Relaxed crystal structures

BaTa2Se4 (Cmm2), relaxed in r2SCAN+rVV10:
{"group": "Cmm2", "cell": {"a": 7.002, "b": 16.268, "c": 6.085}, "sites": [["Ba", "2a", 0, 0, 0.02], ["Ba", "2b", 0, 0.5, 0.6319], ["Ta", "4e", 0, 0.2483, -0.0006], ["Ta", "4c", 0.25, 0.25, 0.4959], ["Se", "4e", 0, 0.1481, 0.3401], ["Se", "4e", 0, 0.3504, 0.3207], ["Se", "8f", 0.252, 0.1491, 0.8308]]}

BaTa2WSe6 (P6322), relaxed in r2SCAN+rVV10:
{"group": "P6_322", "cell": {"a": 5.93, "c": 16.511}, "sites": [["Ba", "2c", "1/3", "2/3", 0.25], ["W", "2a", 0, 0, 0], ["Ta", "4f", "1/3", "2/3", 1.0019], ["Se", "12i", 0.3307, 0.0084, 0.1]]}

BaTa2Se4 (P-6m2), relaxed in r2SCAN+rVV10:
{"group": "P-6m2", "cell": {"a": 7.034, "c": 8.086}, "sites": [["Ba", "1b", 0, 0, 0.5], ["Ba", "1d", "1/3", "2/3", 0.5], ["Ta", "1a", 0, 0, 0], ["Ta", "3j", 0.5052, 0.4948, 0], ["Se", "2i", "2/3", "1/3", 0.2114], ["Se", "6n", 0.1671, 0.8329, 0.1999]]}

BaTa2Se3S (Cmm2), relaxed in r2SCAN+rVV10:
{"group": "Cmm2", "cell": {"a": 6.922, "b": 16.159, "c": 6.012}, "sites": [["Ba", "2a", 0, 0, 0.015], ["Ba", "2b", 0, 0.5, 0.5956], ["Ta", "4e", 0, 0.2466, 0.0193], ["Ta", "4c", 0.25, 0.25, 0.5076], ["Se", "4e", 0, 0.1429, 0.3576], ["S", "4e", 0, 0.3407, 0.3382], ["Se", "8f", 0.2577, 0.1482, 0.8459]]}

Ba2Ta4Se5S3 (Cm), relaxed in r2SCAN+rVV10:
{"group": "Cm", "cell": {"a": 15.992, "b": 6.899, "c": 5.982, "beta": 90.92}, "sites": [["Ba", "2a", 0.993, 0, 0.003], ["Ba", "2a", 0.4863, 0, 0.6295], ["Ta", "2a", 0.2474, 0, 0.0043], ["Ta", "2a", 0.7522, 0, 1.0041], ["Ta", "4b", 0.2502, 0.2463, 0.5054], ["Se", "2a", 0.1435, 0, 0.3414], ["S", "2a", 0.3422, 0, 0.3284], ["Se", "2a", 0.6482, 0, 0.3276], ["Se", "2a", 0.856, 0, 0.3554], ["Se", "4b", 0.1453, 0.2542, 0.8326], ["S", "4b", 0.3447, 0.2456, 0.8435]]}

Ba2IrTaSe6 (R-3), relaxed in r2SCAN+rVV10:
{"group": "R-3", "cell": {"a": 7.254, "c": 16.519}, "sites": [["Ba", "6c", 0, 0, 0.2549], ["Ta", "3a", 0, 0, 0], ["Ir", "3b", 0, 0, 0.5], ["Se", "18f", 0.5667, 0.0007, 0.2474]]}

BaHfSe3 (R-3c), relaxed in r2SCAN+rVV10:
{"group": "R-3c", "cell": {"a": 7.408, "c": 17.519}, "sites": [["Ba", "6a", 0, 0, 0.25], ["Hf", "6b", 0, 0, 0], ["Se", "18e", 0.5628, 0, 0.25]]}
